Relaxed structures from a DFT study of an adlayer of CH3O on Si-terminated PtSi(011) (axes b < a < c)

They can include metastable forms and reference structures, such as a clean host or a free molecule. Learned potentials proposed many of the starting structures, and made any amorphous part.

A slab (C4H12O4Pt48Si48), relaxed in rev-vdW-DF2 with the first 48 atoms held:
116
Lattice="13.2958 0 0 -5.9615 11.8844 0 0 0 25" pbc="T T F"
Si 6.135 1.099 6
Si 12.101 1.52 6
Si 1.321 4.07 6
Si 7.286 4.491 6
Si -3.494 7.041 6
Si 2.472 7.462 6
Si 4.988 10.012 6
Si -2.342 10.433 6
Pt 3.877 0.831 6.859
Pt 8.06 2.352 6.859
Pt -0.938 3.802 6.859
Pt 3.245 5.323 6.859
Pt 7.544 6.773 6.859
Pt -1.569 8.294 6.859
Pt 2.729 9.744 6.859
Pt 6.912 11.265 6.859
Pt 10.164 0.376 7.21
Pt 1.167 1.826 7.21
Pt 5.35 3.347 7.21
Pt 9.648 4.797 7.21
Pt 0.535 6.318 7.21
Pt 4.834 7.768 7.21
Pt -4.279 9.289 7.21
Pt 0.019 10.739 7.21
Si 7.906 0.108 8.069
Si 10.422 2.658 8.069
Si 3.091 3.079 8.069
Si 5.607 5.629 8.069
Si -1.723 6.051 8.069
Si 0.793 8.601 8.069
Si 6.758 9.022 8.069
Si -4.021 11.572 8.069
Si 4.608 0.151 9.099
Si 7.124 2.701 9.099
Si -0.206 3.122 9.099
Si 2.31 5.672 9.099
Si 8.275 6.093 9.099
Si -2.505 8.643 9.099
Si 3.461 9.065 9.099
Si 5.977 11.615 9.099
Pt 0.567 0.984 9.958
Pt 4.866 2.433 9.958
Pt 9.049 3.955 9.958
Pt 0.051 5.405 9.958
Pt 4.234 6.926 9.958
Pt 8.533 8.376 9.958
Pt -0.58 9.897 9.958
Pt 3.719 11.347 9.958
Pt 6.954 0.47 10.263
Pt 11.175 1.968 10.263
Pt 2.125 3.448 10.272
Pt 6.358 4.93 10.255
Pt -2.682 6.409 10.257
Pt 1.553 7.904 10.278
Pt 5.793 9.383 10.267
Pt -3.268 10.871 10.266
Si 2.856 1.301 11.068
Si 8.946 1.637 11.127
Si -1.969 4.269 11.13
Si 4.116 4.628 11.109
Si 6.5 7.238 11.089
Si -0.684 7.567 11.098
Si 1.712 10.211 11.114
Si 7.783 10.563 11.07
Si -0.435 1.234 12.295
Si 5.54 1.625 12.279
Si 8.045 4.177 12.278
Si 0.713 4.62 12.298
Si 3.225 7.179 12.296
Si 9.187 7.575 12.289
Si -1.605 10.127 12.278
Si 4.384 10.56 12.284
Pt 5.695 3.931 13.017
Pt 10.012 5.394 13.041
Pt 0.39 11.312 13.034
Pt 3.574 0.425 13.15
Pt 10.541 0.988 13.058
Pt 1.555 2.411 13.074
Pt 0.889 6.928 13.112
Pt 5.213 8.36 13.103
Pt -3.943 9.881 13.065
Pt 7.826 1.889 13.211
Pt -1.234 3.4 13.221
Pt 3.013 4.898 13.211
Pt 7.221 6.354 13.156
Pt -1.796 7.838 13.173
Pt 2.455 9.355 13.216
Pt 6.689 10.82 13.15
Si 1.316 0.161 14.102
Si 3.8 2.734 14.097
Si 4.944 6.115 14.133
Si 7.459 8.672 14.115
Si 0.17 9.088 14.113
Si 9.774 3.134 14.182
Si -1.013 5.684 14.158
Si 2.679 11.63 14.17
O 1.034 0.207 15.721
O 4.022 2.483 15.712
O 7.666 8.415 15.723
O -0.169 9.191 15.72
H -1.317 10.915 16.036
H 6.072 2.589 16.123
H -3.605 8.021 16.088
H -0.313 1.742 16.174
H 1.421 2.138 16.433
C 0.66 1.347 16.509
C 5.109 2.963 16.51
H 5.133 4.065 16.516
C 8.86 8.623 16.491
H -4.154 9.686 16.485
C -0.45 10.382 16.462
H 0.42 11.06 16.455
H 0.579 1.007 17.549
H 4.95 2.595 17.532
H 8.641 8.303 17.518
H -0.671 10.079 17.493

A slab (C6H18O6Pt48Si48), relaxed in rev-vdW-DF2 with the first 48 atoms held:
126
Lattice="13.2958 0 0 -5.9615 11.8844 0 0 0 25" pbc="T T F"
Si 6.135 1.099 6
Si 12.101 1.52 6
Si 1.321 4.07 6
Si 7.286 4.491 6
Si -3.494 7.041 6
Si 2.472 7.462 6
Si 4.988 10.012 6
Si -2.342 10.433 6
Pt 3.877 0.831 6.859
Pt 8.06 2.352 6.859
Pt -0.938 3.802 6.859
Pt 3.245 5.323 6.859
Pt 7.544 6.773 6.859
Pt -1.569 8.294 6.859
Pt 2.729 9.744 6.859
Pt 6.912 11.265 6.859
Pt 10.164 0.376 7.21
Pt 1.167 1.826 7.21
Pt 5.35 3.347 7.21
Pt 9.648 4.797 7.21
Pt 0.535 6.318 7.21
Pt 4.834 7.768 7.21
Pt -4.279 9.289 7.21
Pt 0.019 10.739 7.21
Si 7.906 0.108 8.069
Si 10.422 2.658 8.069
Si 3.091 3.079 8.069
Si 5.607 5.629 8.069
Si -1.723 6.051 8.069
Si 0.793 8.601 8.069
Si 6.758 9.022 8.069
Si -4.021 11.572 8.069
Si 4.608 0.151 9.099
Si 7.124 2.701 9.099
Si -0.206 3.122 9.099
Si 2.31 5.672 9.099
Si 8.275 6.093 9.099
Si -2.505 8.643 9.099
Si 3.461 9.065 9.099
Si 5.977 11.615 9.099
Pt 0.567 0.984 9.958
Pt 4.866 2.433 9.958
Pt 9.049 3.955 9.958
Pt 0.051 5.405 9.958
Pt 4.234 6.926 9.958
Pt 8.533 8.376 9.958
Pt -0.58 9.897 9.958
Pt 3.719 11.347 9.958
Pt 6.937 0.467 10.267
Pt 11.175 1.955 10.265
Pt 2.133 3.443 10.265
Pt 6.356 4.931 10.258
Pt -2.69 6.413 10.267
Pt 1.55 7.898 10.267
Pt 5.794 9.383 10.272
Pt -3.262 10.873 10.279
Si 2.857 1.301 11.118
Si 8.933 1.644 11.068
Si -1.959 4.269 11.07
Si 4.127 4.606 11.132
Si 6.494 7.236 11.103
Si -0.693 7.591 11.076
Si 1.709 10.208 11.071
Si 7.788 10.558 11.075
Si -0.453 1.213 12.275
Si 5.523 1.635 12.28
Si 8.047 4.183 12.286
Si 0.719 4.608 12.293
Si 3.238 7.14 12.294
Si 9.19 7.574 12.291
Si -1.603 10.138 12.294
Si 4.384 10.532 12.292
Pt 1.537 2.401 13.045
Pt 5.725 3.941 13.045
Pt 10.499 0.962 13.067
Pt 7.828 1.891 13.145
Pt -1.24 3.387 13.148
Pt 10.03 5.366 13.074
Pt 0.871 6.915 13.065
Pt 5.215 8.342 13.123
Pt 2.437 9.323 13.145
Pt -3.944 9.889 13.082
Pt 0.4 11.3 13.059
Pt 3.595 0.429 13.219
Pt 3.006 4.855 13.221
Pt 7.241 6.358 13.174
Pt -1.808 7.847 13.155
Pt 6.683 10.82 13.162
Si 1.311 0.167 14.106
Si 9.794 3.117 14.104
Si -1.022 5.699 14.103
Si 7.463 8.674 14.124
Si 0.167 9.072 14.105
Si 2.645 11.633 14.105
Si 3.823 2.71 14.187
Si 4.956 6.084 14.164
O 1.006 0.254 15.726
O 9.514 3.17 15.725
O -0.84 5.448 15.721
O 7.675 8.418 15.736
O -0.141 9.125 15.722
O 2.823 11.402 15.724
H -0.215 1.928 16.041
H 8.184 4.745 16.103
H 1.19 5.091 16.099
H -3.585 8.03 16.053
H -1.437 10.729 16.09
H 4.81 10.846 16.088
H 10.364 0.674 16.457
C 0.675 1.433 16.466
H 1.516 2.147 16.457
C 9.119 4.312 16.497
H 9.91 5.078 16.483
C 0.343 5.671 16.502
H 0.607 6.739 16.509
C 8.881 8.615 16.485
H -4.137 9.68 16.499
C -0.513 10.278 16.49
H 0.292 11.028 16.477
C 4.034 11.522 16.483
H 0.467 1.123 17.499
H 8.955 3.967 17.526
H 0.122 5.336 17.525
H 8.684 8.271 17.509
H -0.686 9.938 17.52
H 3.796 11.24 17.517

A slab (C6H18O6Pt48Si48), relaxed in rev-vdW-DF2 with the first 48 atoms held:
126
Lattice="13.2958 0 0 -5.9615 11.8844 0 0 0 25" pbc="T T F"
Si 6.135 1.099 6
Si 12.101 1.52 6
Si 1.321 4.07 6
Si 7.286 4.491 6
Si -3.494 7.041 6
Si 2.472 7.462 6
Si 4.988 10.012 6
Si -2.342 10.433 6
Pt 3.877 0.831 6.859
Pt 8.06 2.352 6.859
Pt -0.938 3.802 6.859
Pt 3.245 5.323 6.859
Pt 7.544 6.773 6.859
Pt -1.569 8.294 6.859
Pt 2.729 9.744 6.859
Pt 6.912 11.265 6.859
Pt 10.164 0.376 7.21
Pt 1.167 1.826 7.21
Pt 5.35 3.347 7.21
Pt 9.648 4.797 7.21
Pt 0.535 6.318 7.21
Pt 4.834 7.768 7.21
Pt -4.279 9.289 7.21
Pt 0.019 10.739 7.21
Si 7.906 0.108 8.069
Si 10.422 2.658 8.069
Si 3.091 3.079 8.069
Si 5.607 5.629 8.069
Si -1.723 6.051 8.069
Si 0.793 8.601 8.069
Si 6.758 9.022 8.069
Si -4.021 11.572 8.069
Si 4.608 0.151 9.099
Si 7.124 2.701 9.099
Si -0.206 3.122 9.099
Si 2.31 5.672 9.099
Si 8.275 6.093 9.099
Si -2.505 8.643 9.099
Si 3.461 9.065 9.099
Si 5.977 11.615 9.099
Pt 0.567 0.984 9.958
Pt 4.866 2.433 9.958
Pt 9.049 3.955 9.958
Pt 0.051 5.405 9.958
Pt 4.234 6.926 9.958
Pt 8.533 8.376 9.958
Pt -0.58 9.897 9.958
Pt 3.719 11.347 9.958
Pt 6.94 0.476 10.277
Pt 11.174 1.957 10.255
Pt 2.125 3.44 10.269
Pt 6.368 4.929 10.276
Pt -2.688 6.412 10.272
Pt 1.543 7.898 10.269
Pt 5.798 9.376 10.256
Pt -3.265 10.873 10.27
Si 2.857 1.296 11.078
Si 8.932 1.656 11.116
Si -1.986 4.267 11.099
Si 4.123 4.619 11.073
Si 6.528 7.237 11.114
Si -0.699 7.588 11.076
Si 1.705 10.212 11.068
Si 7.798 10.537 11.096
Si -0.441 1.207 12.286
Si 5.543 1.638 12.294
Si 8.051 4.2 12.295
Si 0.705 4.594 12.293
Si 3.204 7.151 12.275
Si 9.187 7.592 12.294
Si -1.593 10.134 12.291
Si 4.378 10.538 12.27
Pt 10.513 0.955 13.03
Pt 5.193 8.336 13.026
Pt 1.548 2.39 13.071
Pt 5.696 3.946 13.079
Pt 10.029 5.389 13.112
Pt 0.861 6.909 13.07
Pt -3.925 9.898 13.121
Pt 0.402 11.316 13.086
Pt 3.589 0.43 13.164
Pt 7.832 1.922 13.225
Pt -1.254 3.377 13.169
Pt 3.012 4.872 13.154
Pt 7.262 6.37 13.218
Pt -1.805 7.857 13.157
Pt 2.424 9.335 13.151
Pt 6.678 10.79 13.167
Si 1.314 0.158 14.12
Si 3.799 2.733 14.109
Si -1.023 5.705 14.122
Si 4.978 6.107 14.103
Si 0.163 9.071 14.111
Si 2.648 11.641 14.104
Si 9.765 3.142 14.156
Si 7.478 8.644 14.155
O 0.981 0.238 15.731
O 3.972 2.496 15.73
O -0.798 5.431 15.728
O 4.651 6.202 15.718
O -0.107 9.124 15.734
O 2.874 11.398 15.722
H -0.233 1.918 16.045
H 1.243 5.055 16.03
H 3.428 7.879 16.012
H 5.983 2.066 16.125
H -1.534 10.609 16.117
H 4.938 11.317 16.072
C 4.312 7.384 16.45
H 5.153 8.097 16.45
H 0.173 11.074 16.438
H 10.109 0.987 16.489
C 0.643 1.41 16.483
H 1.491 2.111 16.509
C 5.161 2.693 16.508
H 5.47 3.749 16.484
C 0.41 5.628 16.473
H 0.679 6.696 16.499
C -0.56 10.254 16.492
C 4.023 11.775 16.485
H 0.404 1.081 17.504
H 4.925 2.4 17.54
H 0.222 5.27 17.495
H 4.091 7.078 17.481
H -0.669 9.923 17.534
H 3.864 11.421 17.513

A slab (C6H18O6Pt48Si48), relaxed in rev-vdW-DF2 with the first 48 atoms held:
126
Lattice="13.2958 0 0 -5.9615 11.8844 0 0 0 25" pbc="T T F"
Si 6.135 1.099 6
Si 12.101 1.52 6
Si 1.321 4.07 6
Si 7.286 4.491 6
Si -3.494 7.041 6
Si 2.472 7.462 6
Si 4.988 10.012 6
Si -2.342 10.433 6
Pt 3.877 0.831 6.859
Pt 8.06 2.352 6.859
Pt -0.938 3.802 6.859
Pt 3.245 5.323 6.859
Pt 7.544 6.773 6.859
Pt -1.569 8.294 6.859
Pt 2.729 9.744 6.859
Pt 6.912 11.265 6.859
Pt 10.164 0.376 7.21
Pt 1.167 1.826 7.21
Pt 5.35 3.347 7.21
Pt 9.648 4.797 7.21
Pt 0.535 6.318 7.21
Pt 4.834 7.768 7.21
Pt -4.279 9.289 7.21
Pt 0.019 10.739 7.21
Si 7.906 0.108 8.069
Si 10.422 2.658 8.069
Si 3.091 3.079 8.069
Si 5.607 5.629 8.069
Si -1.723 6.051 8.069
Si 0.793 8.601 8.069
Si 6.758 9.022 8.069
Si -4.021 11.572 8.069
Si 4.608 0.151 9.099
Si 7.124 2.701 9.099
Si -0.206 3.122 9.099
Si 2.31 5.672 9.099
Si 8.275 6.093 9.099
Si -2.505 8.643 9.099
Si 3.461 9.065 9.099
Si 5.977 11.615 9.099
Pt 0.567 0.984 9.958
Pt 4.866 2.433 9.958
Pt 9.049 3.955 9.958
Pt 0.051 5.405 9.958
Pt 4.234 6.926 9.958
Pt 8.533 8.376 9.958
Pt -0.58 9.897 9.958
Pt 3.719 11.347 9.958
Pt 6.943 0.464 10.267
Pt 11.183 1.955 10.268
Pt 2.13 3.443 10.278
Pt 6.36 4.928 10.256
Pt -2.686 6.407 10.267
Pt 1.554 7.898 10.268
Pt 5.797 9.385 10.278
Pt -3.269 10.87 10.256
Si 2.832 1.293 11.097
Si 8.942 1.645 11.07
Si -1.953 4.263 11.074
Si 4.119 4.623 11.119
Si 6.499 7.235 11.097
Si -0.687 7.587 11.07
Si 1.714 10.205 11.074
Si 7.786 10.565 11.119
Si -0.41 1.211 12.292
Si 5.533 1.607 12.277
Si 8.05 4.175 12.284
Si 0.744 4.596 12.296
Si 3.257 7.153 12.292
Si 9.2 7.549 12.277
Si -1.579 10.117 12.284
Si 4.412 10.538 12.296
Pt 5.707 3.918 13.021
Pt -3.921 9.86 13.02
Pt 10.519 0.963 13.068
Pt 7.836 1.884 13.15
Pt 1.564 2.413 13.133
Pt -1.213 3.387 13.15
Pt 10.04 5.351 13.069
Pt 0.89 6.905 13.068
Pt -1.793 7.827 13.149
Pt 5.231 8.355 13.133
Pt 2.454 9.329 13.149
Pt 0.411 11.293 13.069
Pt 3.573 0.407 13.17
Pt 3.03 4.893 13.238
Pt 7.24 6.349 13.17
Pt 6.697 10.835 13.238
Si 3.816 2.727 14.117
Si 9.811 3.114 14.106
Si -1.006 5.691 14.106
Si 7.483 8.669 14.117
Si 0.182 9.056 14.106
Si 2.662 11.633 14.106
Si 1.298 0.157 14.166
Si 4.965 6.1 14.167
O 4.069 2.473 15.726
O 9.486 3.176 15.719
O -0.845 5.475 15.729
O 7.738 8.416 15.726
O -0.144 9.118 15.719
O 2.825 11.415 15.729
H 6.125 2.187 16.013
H -3.503 8.112 16.01
H 8.28 4.859 16.051
H -1.342 10.806 16.051
H 1.102 4.835 16.155
H 4.769 10.769 16.153
H 10.431 0.639 16.401
C 5.274 2.738 16.449
H 5.508 3.816 16.437
H 0.794 6.588 16.407
C -4.349 8.673 16.445
H -4.104 9.748 16.428
C 9.149 4.338 16.489
H 10.003 5.031 16.533
C 0.364 5.579 16.496
C -0.477 10.28 16.49
H 0.38 10.969 16.538
C 4.035 11.516 16.494
H 5.112 2.41 17.485
H 8.898 3.994 17.501
H 0.1 5.38 17.543
H 8.785 8.35 17.483
H -0.733 9.935 17.501
H 3.772 11.321 17.542

A slab (C8H24O8Pt48Si48), relaxed in rev-vdW-DF2 with the first 48 atoms held:
136
Lattice="13.2958 0 0 -5.9615 11.8844 0 0 0 25" pbc="T T F"
Si 6.135 1.099 6
Si 12.101 1.52 6
Si 1.321 4.07 6
Si 7.286 4.491 6
Si -3.494 7.041 6
Si 2.472 7.462 6
Si 4.988 10.012 6
Si -2.342 10.433 6
Pt 3.877 0.831 6.859
Pt 8.06 2.352 6.859
Pt -0.938 3.802 6.859
Pt 3.245 5.323 6.859
Pt 7.544 6.773 6.859
Pt -1.569 8.294 6.859
Pt 2.729 9.744 6.859
Pt 6.912 11.265 6.859
Pt 10.164 0.376 7.21
Pt 1.167 1.826 7.21
Pt 5.35 3.347 7.21
Pt 9.648 4.797 7.21
Pt 0.535 6.318 7.21
Pt 4.834 7.768 7.21
Pt -4.279 9.289 7.21
Pt 0.019 10.739 7.21
Si 7.906 0.108 8.069
Si 10.422 2.658 8.069
Si 3.091 3.079 8.069
Si 5.607 5.629 8.069
Si -1.723 6.051 8.069
Si 0.793 8.601 8.069
Si 6.758 9.022 8.069
Si -4.021 11.572 8.069
Si 4.608 0.151 9.099
Si 7.124 2.701 9.099
Si -0.206 3.122 9.099
Si 2.31 5.672 9.099
Si 8.275 6.093 9.099
Si -2.505 8.643 9.099
Si 3.461 9.065 9.099
Si 5.977 11.615 9.099
Pt 0.567 0.984 9.958
Pt 4.866 2.433 9.958
Pt 9.049 3.955 9.958
Pt 0.051 5.405 9.958
Pt 4.234 6.926 9.958
Pt 8.533 8.376 9.958
Pt -0.58 9.897 9.958
Pt 3.719 11.347 9.958
Pt 6.938 0.468 10.271
Pt 11.177 1.954 10.271
Pt 2.123 3.439 10.271
Pt 6.363 4.925 10.271
Pt -2.691 6.411 10.271
Pt 1.549 7.896 10.271
Pt 5.79 9.382 10.271
Pt -3.266 10.868 10.271
Si 2.851 1.296 11.078
Si 8.935 1.644 11.078
Si -1.963 4.267 11.078
Si 4.121 4.615 11.078
Si 6.518 7.238 11.078
Si -0.694 7.586 11.078
Si 1.704 10.209 11.078
Si 7.788 10.557 11.078
Si -0.448 1.208 12.288
Si 5.522 1.628 12.288
Si 8.034 4.179 12.288
Si 0.707 4.598 12.288
Si 3.22 7.151 12.288
Si 9.189 7.57 12.288
Si -1.595 10.122 12.288
Si 4.374 10.541 12.288
Pt 10.496 0.967 13.08
Pt 1.546 2.387 13.079
Pt 5.681 3.938 13.079
Pt 10.027 5.358 13.079
Pt 0.867 6.909 13.08
Pt 5.213 8.33 13.079
Pt -3.947 9.88 13.079
Pt 0.399 11.301 13.08
Pt 3.579 0.413 13.159
Pt 7.819 1.899 13.159
Pt -1.235 3.384 13.159
Pt 3.005 4.87 13.159
Pt 7.247 6.355 13.159
Pt -1.81 7.841 13.159
Pt 2.432 9.326 13.159
Pt 6.672 10.812 13.159
Si 1.309 0.153 14.114
Si 3.79 2.724 14.114
Si 9.791 3.124 14.114
Si -1.024 5.695 14.114
Si 4.976 6.095 14.114
Si 7.457 8.667 14.114
Si 0.162 9.066 14.114
Si 2.643 11.637 14.114
O 1.009 0.212 15.735
O 3.978 2.483 15.735
O 9.491 3.183 15.735
O -0.837 5.454 15.735
O 4.677 6.155 15.735
O 7.645 8.425 15.735
O -0.137 9.124 15.735
O 2.83 11.396 15.735
H -3.622 7.997 16.05
H -0.282 1.834 16.052
H 6.007 2.054 16.05
H 8.195 4.798 16.062
H 1.188 5.019 16.061
H 3.385 7.776 16.052
H -1.433 10.741 16.063
H 4.856 10.962 16.061
H 10.297 0.739 16.507
C 0.617 1.367 16.488
H 1.433 2.106 16.512
C 5.187 2.648 16.488
H 5.482 3.709 16.513
C 9.101 4.337 16.49
H 9.913 5.08 16.505
C 0.37 5.622 16.49
H 0.669 6.681 16.506
C 4.284 7.31 16.488
H 5.1 8.049 16.512
C 8.854 8.591 16.488
H -4.147 9.651 16.514
C -0.527 10.279 16.491
H 0.286 11.022 16.506
C 4.037 11.564 16.49
H 0.395 1.028 17.51
H 4.984 2.296 17.509
H 8.891 3.999 17.514
H 0.162 5.28 17.514
H 4.063 6.971 17.51
H 8.651 8.238 17.508
H -0.737 9.941 17.515
H 3.829 11.222 17.514

A slab (C8H24O8Pt48Si48), relaxed in rev-vdW-DF2 with the first 48 atoms held:
136
Lattice="13.2958 0 0 -5.9615 11.8844 0 0 0 25" pbc="T T F"
Si 6.135 1.099 6
Si 12.101 1.52 6
Si 1.321 4.07 6
Si 7.286 4.491 6
Si -3.494 7.041 6
Si 2.472 7.462 6
Si 4.988 10.012 6
Si -2.342 10.433 6
Pt 3.877 0.831 6.859
Pt 8.06 2.352 6.859
Pt -0.938 3.802 6.859
Pt 3.245 5.323 6.859
Pt 7.544 6.773 6.859
Pt -1.569 8.294 6.859
Pt 2.729 9.744 6.859
Pt 6.912 11.265 6.859
Pt 10.164 0.376 7.21
Pt 1.167 1.826 7.21
Pt 5.35 3.347 7.21
Pt 9.648 4.797 7.21
Pt 0.535 6.318 7.21
Pt 4.834 7.768 7.21
Pt -4.279 9.289 7.21
Pt 0.019 10.739 7.21
Si 7.906 0.108 8.069
Si 10.422 2.658 8.069
Si 3.091 3.079 8.069
Si 5.607 5.629 8.069
Si -1.723 6.051 8.069
Si 0.793 8.601 8.069
Si 6.758 9.022 8.069
Si -4.021 11.572 8.069
Si 4.608 0.151 9.099
Si 7.124 2.701 9.099
Si -0.206 3.122 9.099
Si 2.31 5.672 9.099
Si 8.275 6.093 9.099
Si -2.505 8.643 9.099
Si 3.461 9.065 9.099
Si 5.977 11.615 9.099
Pt 0.567 0.984 9.958
Pt 4.866 2.433 9.958
Pt 9.049 3.955 9.958
Pt 0.051 5.405 9.958
Pt 4.234 6.926 9.958
Pt 8.533 8.376 9.958
Pt -0.58 9.897 9.958
Pt 3.719 11.347 9.958
Pt 6.938 0.468 10.271
Pt 11.178 1.954 10.271
Pt 2.123 3.439 10.272
Pt 6.363 4.925 10.271
Pt -2.691 6.41 10.271
Pt 1.549 7.896 10.271
Pt 5.79 9.381 10.272
Pt -3.265 10.867 10.271
Si 2.851 1.295 11.078
Si 8.935 1.644 11.078
Si -1.963 4.266 11.078
Si 4.12 4.615 11.078
Si 6.518 7.238 11.078
Si -0.694 7.586 11.078
Si 1.704 10.209 11.078
Si 7.788 10.557 11.077
Si -0.446 1.207 12.288
Si 5.522 1.626 12.288
Si 8.035 4.178 12.288
Si 0.708 4.597 12.288
Si 3.221 7.149 12.288
Si 9.19 7.568 12.287
Si -1.593 10.12 12.288
Si 4.376 10.539 12.288
Pt 10.497 0.965 13.078
Pt 1.547 2.386 13.081
Pt 5.683 3.936 13.079
Pt 10.028 5.356 13.08
Pt 0.868 6.907 13.079
Pt 5.214 8.328 13.081
Pt -3.946 9.879 13.078
Pt 0.4 11.299 13.08
Pt 3.581 0.411 13.159
Pt 7.82 1.897 13.159
Pt -1.234 3.382 13.159
Pt 3.006 4.869 13.16
Pt 7.248 6.353 13.158
Pt -1.809 7.84 13.159
Pt 2.434 9.324 13.159
Pt 6.673 10.81 13.16
Si 1.311 0.151 14.114
Si 3.792 2.722 14.114
Si 9.793 3.121 14.114
Si -1.023 5.694 14.113
Si 4.978 6.093 14.115
Si 7.46 8.665 14.113
Si 0.164 9.063 14.114
Si 2.644 11.636 14.113
O 1.011 0.206 15.735
O 3.981 2.479 15.734
O 9.494 3.177 15.735
O -0.835 5.453 15.735
O 4.68 6.148 15.736
O 7.653 8.422 15.733
O -0.136 9.12 15.735
O 2.835 11.394 15.734
H -3.619 7.965 16.044
H -0.241 1.859 16.055
H 6.005 2.03 16.051
H 8.182 4.779 16.063
H 1.173 4.941 16.056
H 3.459 7.823 16.06
H -1.414 10.752 16.057
H 4.842 10.878 16.051
H 10.362 0.683 16.472
C 0.639 1.362 16.498
H 1.475 2.077 16.542
C 5.193 2.637 16.485
H 5.5 3.694 16.503
C 9.093 4.327 16.491
H 9.898 5.078 16.506
C 0.383 5.585 16.479
H 0.728 6.631 16.472
C 4.327 7.306 16.504
C 8.868 8.576 16.48
H -4.116 9.632 16.494
C -0.52 10.275 16.494
H 0.303 11.005 16.525
C 4.055 11.523 16.477
H 5.177 8.005 16.557
H 0.394 1.016 17.511
H 4.987 2.294 17.509
H 8.886 3.986 17.515
H 0.169 5.274 17.51
H 4.07 6.959 17.514
H 8.664 8.237 17.505
H -0.749 9.932 17.512
H 3.842 11.208 17.508

A slab (C8H24O8Pt48Si48), relaxed in rev-vdW-DF2 with the first 48 atoms held:
136
Lattice="13.2958 0 0 -5.9615 11.8844 0 0 0 25" pbc="T T F"
Si 6.135 1.099 6
Si 12.101 1.52 6
Si 1.321 4.07 6
Si 7.286 4.491 6
Si -3.494 7.041 6
Si 2.472 7.462 6
Si 4.988 10.012 6
Si -2.342 10.433 6
Pt 3.877 0.831 6.859
Pt 8.06 2.352 6.859
Pt -0.938 3.802 6.859
Pt 3.245 5.323 6.859
Pt 7.544 6.773 6.859
Pt -1.569 8.294 6.859
Pt 2.729 9.744 6.859
Pt 6.912 11.265 6.859
Pt 10.164 0.376 7.21
Pt 1.167 1.826 7.21
Pt 5.35 3.347 7.21
Pt 9.648 4.797 7.21
Pt 0.535 6.318 7.21
Pt 4.834 7.768 7.21
Pt -4.279 9.289 7.21
Pt 0.019 10.739 7.21
Si 7.906 0.108 8.069
Si 10.422 2.658 8.069
Si 3.091 3.079 8.069
Si 5.607 5.629 8.069
Si -1.723 6.051 8.069
Si 0.793 8.601 8.069
Si 6.758 9.022 8.069
Si -4.021 11.572 8.069
Si 4.608 0.151 9.099
Si 7.124 2.701 9.099
Si -0.206 3.122 9.099
Si 2.31 5.672 9.099
Si 8.275 6.093 9.099
Si -2.505 8.643 9.099
Si 3.461 9.065 9.099
Si 5.977 11.615 9.099
Pt 0.567 0.984 9.958
Pt 4.866 2.433 9.958
Pt 9.049 3.955 9.958
Pt 0.051 5.405 9.958
Pt 4.234 6.926 9.958
Pt 8.533 8.376 9.958
Pt -0.58 9.897 9.958
Pt 3.719 11.347 9.958
Pt 6.937 0.468 10.271
Pt 11.177 1.954 10.271
Pt 2.123 3.439 10.271
Pt 6.363 4.925 10.271
Pt -2.691 6.41 10.271
Pt 1.549 7.896 10.271
Pt 5.79 9.381 10.271
Pt -3.266 10.867 10.271
Si 2.851 1.296 11.078
Si 8.935 1.644 11.078
Si -1.963 4.267 11.078
Si 4.12 4.615 11.078
Si 6.518 7.238 11.078
Si -0.694 7.586 11.078
Si 1.704 10.209 11.078
Si 7.788 10.557 11.078
Si -0.448 1.208 12.288
Si 5.521 1.627 12.288
Si 8.034 4.179 12.288
Si 0.707 4.598 12.288
Si 3.219 7.15 12.288
Si 9.188 7.569 12.288
Si -1.595 10.121 12.288
Si 4.374 10.54 12.288
Pt 10.495 0.966 13.079
Pt 1.545 2.387 13.079
Pt 5.681 3.937 13.08
Pt 10.027 5.358 13.08
Pt 0.867 6.908 13.079
Pt 5.213 8.329 13.079
Pt -3.948 9.879 13.079
Pt 0.398 11.3 13.079
Pt 3.579 0.412 13.159
Pt 7.818 1.898 13.159
Pt -1.235 3.383 13.159
Pt 3.004 4.869 13.159
Pt 7.246 6.354 13.159
Pt -1.81 7.841 13.159
Pt 2.432 9.325 13.159
Pt 6.671 10.812 13.159
Si 1.309 0.152 14.114
Si 3.789 2.724 14.114
Si 9.79 3.123 14.114
Si -1.025 5.695 14.114
Si 4.976 6.094 14.114
Si 7.456 8.666 14.114
Si 0.162 9.065 14.114
Si 2.642 11.637 14.114
O 1.008 0.211 15.735
O 3.976 2.481 15.735
O 9.491 3.181 15.735
O -0.838 5.453 15.735
O 4.675 6.154 15.735
O 7.643 8.424 15.735
O -0.139 9.125 15.735
O 2.829 11.395 15.735
H 6.007 2.066 16.049
H -0.293 1.824 16.054
H 8.18 4.786 16.057
H 1.187 5.012 16.055
H 3.374 7.768 16.053
H -3.625 7.992 16.055
H -1.448 10.732 16.056
H 4.854 10.951 16.054
H 10.305 0.728 16.507
C 0.611 1.364 16.488
H 1.422 2.108 16.509
C 5.182 2.65 16.491
H 5.468 3.712 16.526
C 9.089 4.334 16.488
H 9.895 5.084 16.502
C 0.372 5.616 16.488
H 0.674 6.674 16.506
C 4.278 7.308 16.487
H 5.089 8.052 16.507
C 8.851 8.591 16.489
H -4.147 9.65 16.511
C -0.539 10.278 16.487
H 0.268 11.028 16.501
C 4.039 11.555 16.488
H 0.393 1.024 17.51
H 4.981 2.287 17.509
H 8.88 3.995 17.512
H 0.165 5.273 17.511
H 4.061 6.97 17.51
H 8.646 8.243 17.511
H -0.748 9.941 17.511
H 3.832 11.211 17.51
